Crystal record: LuAlB2O6 (R-3)

This crystal was modelled from LuGaB2O6 (R-3; itself a constructed crystal) by replacing Ga by Al.

How was it computed?
VASP relaxed the cell in r2SCAN, with PBE PAW potentials (B, O, Al, Lu), a 520 eV cutoff, Gaussian smearing of 0.02 eV. That geometry also served for the hybrid HSE06 (VASP).

Computing times, on virtual CPUs of a shared Intel Xeon server
Method | k-points | One run
r2SCAN (VASP) | 7×7×7 | 5.7 min on 1 CPU
mBJ (VASP) | 7×7×7 | 5.1 min on 1 CPU
OFR2 (VASP) | 7×7×7 | 2.5 min on 1 CPU
HSE06 (VASP) | 4×4×4 | 6.9 min on 16 CPUs
HSEsol (VASP) | 4×4×4 | 5.9 min on 16 CPUs
HSE06+BSE (VASP) | 5×5×5 | 8.9 min on 16 CPUs
One run is the wall time to compute the 10-atom cell from scratch, at fixed geometry with those k-points, plus any analysis of its bands, orbitals and charges, which differs between methods. The time of a method with +BSE in its name includes its semilocal bands and screening, but not the run whose gap it borrows.

For the thermal conductivity, force constants were fitted to randomly displaced supercells, with k-meshes of their own, for the phonons' Boltzmann equation with three-phonon, four-phonon and isotope scattering. The crystal is perfect, ordered and at its 0 K volume, and conduction and scattering by electrons are left out. With r2SCAN or PBEsol, half of about 90 measured crystals came within a fifth and nine in ten within a factor of 2, not counting the softest and most anharmonic, for which no value is given. Where no program gave Born charges under r2SCAN, PBEsol's were used, which in eleven tests changed a value by up to 4%. A random alloy can conduct several times less than an ordered one, and tens of times less if its masses differ widely. A learned potential lacks long-range dipole forces, and is typically 10 to 25% from DFT.

Where are the atoms?
The crystal is trigonal (R-3). Its primitive cell in POSCAR format:
LuAlB2O6
1.0
2.3389 1.3504 5.0152
-2.3389 1.3504 5.0152
0 -2.7007 5.0152
B O Al Lu
2 6 1 1
Direct
0.7612 0.7612 0.7612
0.2388 0.2388 0.2388
0.0694 0.4839 0.7217
0.9306 0.5161 0.2783
0.4839 0.7217 0.0694
0.5161 0.2783 0.9306
0.7217 0.0694 0.4839
0.2783 0.9306 0.5161
0.5 0.5 0.5
0 0 0

What is known of its stability?
At 0 K, r2SCAN finds no imaginary vibration at the zone centre.

What does the calculation predict?
Method | Band gap (eV) | Formation energy (eV/atom) | Volume per atom (Å³) | Mean lattice thermal conductivity at 300 K (W/(m K))
r2SCAN | 6.46 | −3.186 | 9.50 | 13.0
HSE06 | 7.76 | n/a | n/a | n/a

In r2SCAN the gap is indirect; the valence edge is mainly O p; the conduction edge is mainly Lu d. The machine-learned potential PET-OMAD-S disagrees on the mean lattice thermal conductivity at 300 K, giving 8.9 W/(m K).